Relaxed structures from a DFT study of these cases:
- an inhibitor layer of trichloro(propyl)silane (bound by Si(nPr)Cl3 → SiC3H7Cl2* + Cl*) on bare Cu(111)
- a full inhibitor layer of trichloro(propyl)silane (bound by Si(nPr)Cl3 → SiC3H7Cl2* + Cl*) on bare Cu(111)

They can include metastable forms and reference structures, such as a clean host or a free molecule. Learned potentials proposed many of the starting structures, and made any amorphous part.

A slab (C6Cl6Cu108H14Si2), relaxed in r2SCAN+rVV10 with the first 54 atoms held:
136
Lattice="13.0813 0 0 -6.5407 11.3288 0 0 0 25" pbc="T T F"
Cu 2.907 0 6
Cu 7.267 0 6
Cu 11.628 0 6
Cu 0.727 1.259 6
Cu 5.087 1.259 6
Cu 9.448 1.259 6
Cu -1.454 2.518 6
Cu 2.907 2.518 6
Cu 7.267 2.518 6
Cu 0.727 3.776 6
Cu 5.087 3.776 6
Cu 9.448 3.776 6
Cu -1.454 5.035 6
Cu 2.907 5.035 6
Cu 7.267 5.035 6
Cu -3.634 6.294 6
Cu 0.727 6.294 6
Cu 5.087 6.294 6
Cu -1.454 7.553 6
Cu 2.907 7.553 6
Cu 7.267 7.553 6
Cu -3.634 8.811 6
Cu 0.727 8.811 6
Cu 5.087 8.811 6
Cu -5.814 10.07 6
Cu -1.453 10.07 6
Cu 2.907 10.07 6
Cu 1.454 0 8.056
Cu 5.814 0 8.056
Cu 10.174 0 8.056
Cu -0.727 1.259 8.056
Cu 3.634 1.259 8.056
Cu 7.994 1.259 8.056
Cu 1.454 2.518 8.056
Cu 5.814 2.518 8.056
Cu 10.174 2.518 8.056
Cu -0.727 3.776 8.056
Cu 3.634 3.776 8.056
Cu 7.994 3.776 8.056
Cu -2.907 5.035 8.056
Cu 1.454 5.035 8.056
Cu 5.814 5.035 8.056
Cu -0.727 6.294 8.056
Cu 3.634 6.294 8.056
Cu 7.994 6.294 8.056
Cu -2.907 7.553 8.056
Cu 1.454 7.553 8.056
Cu 5.814 7.553 8.056
Cu -5.087 8.811 8.056
Cu -0.727 8.811 8.056
Cu 3.634 8.811 8.056
Cu -2.907 10.07 8.056
Cu 1.454 10.07 8.056
Cu 5.814 10.07 8.056
Cu 2.176 1.249 10.081
Cu 6.533 1.249 10.085
Cu 10.895 1.247 10.107
Cu -0.021 2.513 10.106
Cu 4.353 2.504 10.087
Cu 8.721 2.491 10.108
Cu 2.166 3.761 10.088
Cu 6.536 3.764 10.087
Cu 10.907 3.761 10.127
Cu -0.014 5.036 10.091
Cu 4.358 5.019 10.085
Cu 8.712 5.024 10.08
Cu -2.176 6.283 10.124
Cu 2.164 6.272 10.097
Cu 6.541 6.289 10.085
Cu -0.012 7.528 10.13
Cu 4.37 7.544 10.097
Cu 8.716 7.557 10.108
Cu -2.185 8.802 10.106
Cu 2.177 8.796 10.078
Cu 6.53 8.814 10.09
Cu -4.37 10.046 10.129
Cu -0.021 10.056 10.102
Cu 4.369 10.056 10.127
Cu -2.176 11.304 10.11
Cu 2.183 11.327 10.102
Cu 6.53 11.306 10.123
Cu 2.906 0.023 12.105
Cu 0.758 1.26 12.091
Cu 5.083 1.264 12.129
Cu 2.91 2.513 12.13
Cu 7.241 2.509 12.127
Cu 0.725 3.787 12.132
Cu 5.086 3.753 12.123
Cu 9.403 3.775 12.102
Cu 2.931 5.008 12.106
Cu 7.245 5.016 12.128
Cu 5.077 6.248 12.109
Cu 9.406 6.256 12.095
Cu 2.907 7.531 12.094
Cu 7.233 7.545 12.132
Cu 0.748 8.81 12.098
Cu 2.878 10.039 12.099
Cu 0.714 11.327 12.12
Cu 9.394 1.249 12.186
Cu -1.441 2.51 12.174
Cu -1.47 5.015 12.201
Cu 0.747 6.273 12.195
Cu -1.446 7.516 12.16
Cu -3.652 8.781 12.173
Cu 5.077 8.771 12.195
Cu -1.439 10.1 12.189
Cu 7.271 10.059 12.207
Cu 5.088 11.29 12.157
Cl 10.905 1.201 14.022
Cl -2.141 8.778 14.023
Si 0.285 4.636 14.23
Si 6.681 8.36 14.225
H 2.719 2.79 14.34
H 7.022 5.323 14.357
Cl 1.137 6.511 14.832
Cl -1.725 4.89 14.895
Cl 4.651 8.575 14.867
Cl -5.577 10.226 14.865
C 2.511 3.197 15.348
H 8.47 7.129 15.339
H 0.457 2.494 15.382
H 3.051 4.15 15.396
C 6.816 5.722 15.367
C 1.011 3.436 15.483
H 5.724 5.747 15.455
C 7.381 7.136 15.47
H 4.131 2.054 16.221
H 2.556 1.26 16.315
H 6.996 3.759 16.266
H 8.491 4.698 16.284
C 3.064 2.225 16.38
C 7.406 4.763 16.391
H 0.771 3.847 16.472
H 7.177 7.561 16.46
H 2.929 2.608 17.394
H 7.189 5.092 17.41
